Relaxed surfaces of Li8NbO6 (P-1)

Miller indices refer to the conventional cell with roughly a = 5.4 Å, b = 5.5 Å, c = 6.0 Å, alpha = 91.0°, beta = 115.9°, gamma = 119.2°. A slab's termination, or an adsorbate's site, needn't be the most stable one. Unless it was free, the lattice is the bulk crystal's, which may come from another functional.

A (210) slab (64 Li, 8 Nb and 48 O atoms, net moment 4 μB), relaxed in r2SCAN with the first 44 atoms held:
120
Lattice="5.9235 0 0 -2.0908 14.1194 0 0 0 27.0802" pbc="T T F"
O 1.664 12.28 11.295
Li 3.648 2.868 11.534
Li 4.736 6.573 11.51
O -1.295 11.28 11.749
Li 4.171 9.38 11.864
Li -0.115 13.202 11.938
O 2.921 1.138 12.041
O 0.065 0.294 12.18
Nb 1.173 2.107 12.297
Li 2.795 5.705 12.331
Li 3.384 12.628 12.263
O 2.282 3.92 12.414
O 5.35 3.076 12.554
Li 0.371 5.132 12.656
Li 2.008 8.954 12.73
O 1.55 7.053 12.845
Li 4.622 1.346 13.06
Li 1.443 11.761 13.084
O 4.515 6.054 13.3
Li 4.058 4.153 13.415
Li -0.229 7.976 13.489
O 0.716 10.031 13.591
O 3.784 9.187 13.731
Li 3.27 7.402 13.813
Nb -1.031 11 13.848
Li 2.682 0.479 13.882
O 0.077 12.813 13.965
O 3.145 11.969 14.104
Li -1.833 14.025 14.206
Li 1.894 3.727 14.28
O 1.437 1.827 14.396
Li 1.33 6.534 14.635
Li 2.418 10.239 14.611
O 4.401 0.827 14.85
Li -0.343 2.749 15.039
Li 1.853 13.046 14.965
O 0.602 4.805 15.142
O 3.67 3.961 15.281
Li 3.156 2.176 15.364
Nb 4.779 5.774 15.398
Li 0.477 9.372 15.432
O -0.037 7.587 15.515
O 3.031 6.743 15.654
Li 3.976 8.798 15.757
Li 1.064 3.241 7.098
Li 4.04 1.083 7.338
O 5.177 2.8 7.284
O 2.59 2.249 7.577
O 2.048 4.85 7.629
Li -0.777 7.392 7.596
Nb 3.673 3.809 7.898
O 4.628 5.595 7.884
Li 2.833 6.692 7.99
Li -1.438 10.467 8.003
O 4.029 8.664 8.265
Li -1.953 13.319 8.346
Li 0.56 5.601 8.398
Li 2.291 9.553 8.689
O 1.052 7.549 8.794
O 3.159 11.608 8.898
Li 5.454 2.032 9.019
O 0.3 10.777 9.119
Nb 1.378 12.552 9.056
O 4.67 0.289 9.161
Li -0.218 9.01 9.169
Li 2.346 1.385 9.268
O -0.313 13.532 9.42
Li 4.442 5.491 9.714
O 3.915 3.607 9.78
Li -1.085 11.809 9.927
Li 3.784 8.112 9.974
Li 0.417 0.436 10.33
O 0.928 2.397 10.252
Li 2.01 4.246 10.423
O 3.047 6.395 10.545
O 0.269 5.559 10.649
Li -0.306 3.73 10.711
Nb 1.29 7.329 10.694
Li 2.874 10.947 10.724
O 2.336 9.067 10.881
Li 4.148 0.071 11.072
O -0.434 8.266 11.066
Li 0.486 10.508 11.092
Li -0.291 12.709 15.814
O -0.748 10.775 15.96
Li 2.283 4.989 16.179
Li 1.213 1.412 16.277
Li 1.658 7.79 16.444
O 2.145 9.638 16.4
O -1.639 13.767 16.613
Li 3.538 11.922 16.68
O 1.532 12.908 16.781
Li 0.966 11.116 16.871
Nb 4.638 0.582 17.003
O -0.319 2.312 17.081
Li 3.921 3.531 17.098
O 2.91 1.573 17.165
Li 0.404 4.129 17.247
Li -0.326 7.307 17.431
O 4.989 5.515 17.503
Li 3.228 6.653 17.734
Li -0.88 10.241 17.747
Li -0.021 13.952 17.795
O 2.291 4.602 17.983
O 4.274 8.508 18.201
O 1.483 7.636 18.287
Nb 2.601 9.518 18.362
Li 2.176 2.848 18.566
O 0.794 10.399 18.705
O 3.565 11.187 18.697
Li 1.122 5.804 18.771
Li 1.604 12.431 18.797
O 4.723 0.26 18.907
Li 3.937 4.807 18.988
Li 0.157 8.65 19.206
Li -1.841 13.214 19.207
Li 5.443 1.994 19.27
O -0.035 13.167 19.446
Li -0.43 11.457 19.687
Li 3.07 0.399 20.042
